Relaxed point defects in RbBa3Ir6O19 (R3)

Each is one defect in a periodic cell, named by the atoms that it adds and removes. Nearby atoms may have rearranged, and its site needn't be the most stable one. Unless it was free, the lattice is the bulk crystal's, which may come from another functional.

One Rb vacancy (Ba6Ir12O38Rb, net moment 0.6 μB), relaxed in r2SCAN:
57
Lattice="0 7.7398 5.4238 6.7028 3.8699 -5.4238 -6.7028 3.8699 -5.4238" pbc="T T T"
O -4.225 5.312 -7.401
O 4.215 5.295 -7.401
O 0.01 12.612 -7.401
Ir -2.253 5.224 -7.285
Ir 3.305 7.047 -7.285
Ir -1.052 10.948 -7.285
O 1.949 6.206 -6.227
O -2.303 6.819 -6.227
O 0.354 10.195 -6.227
O -2.383 4.175 -5.644
O 4.278 7.458 -5.644
O -1.895 11.586 -5.644
O 2.346 3.698 -5.152
O -4.673 7.729 -5.152
O 2.328 11.792 -5.152
O 0.014 4.901 -4.678
O -2.466 9.148 -4.678
O 2.452 9.171 -4.678
Ba -2.026 6.54 -3.55
Ba 2.052 6.585 -3.55
Ba -0.026 10.095 -3.55
O 0 7.74 -2.97
O -1.926 3.864 -2.932
O 4.32 8.01 -2.932
O -2.394 11.346 -2.932
O 2.304 4.08 -2.438
O -4.321 7.574 -2.438
O 2.017 11.565 -2.438
O -4.321 4.835 -1.947
O 4.676 5.45 -1.947
O -0.356 12.934 -1.947
Ir 3.374 4.571 -0.899
Ir -4.432 6.402 -0.899
Ir 1.057 12.247 -0.899
Ba -0.035 2.357 -0.814
O -2.459 6.287 -0.761
O 2.488 6.336 -0.761
Ba 4.679 10.4 -0.814
Ba -4.644 10.462 -0.814
O -0.028 10.596 -0.761
Rb 0 7.74 -0.18
O -0.364 5.164 0.739
O 2.412 8.712 0.739
O -2.049 9.343 0.739
Ir -2.278 5.192 0.86
Ir 3.345 7.041 0.86
Ir -1.067 10.986 0.86
Ir 1.063 4.495 1.823
Ir -3.341 8.442 1.823
Ir 2.278 10.283 1.823
O 1.941 6.223 1.898
O -2.284 6.818 1.898
O 0.344 10.179 1.898
O 0.003 2.852 1.961
O -4.234 10.181 1.961
O 4.232 10.186 1.961
O 0 7.74 4.913
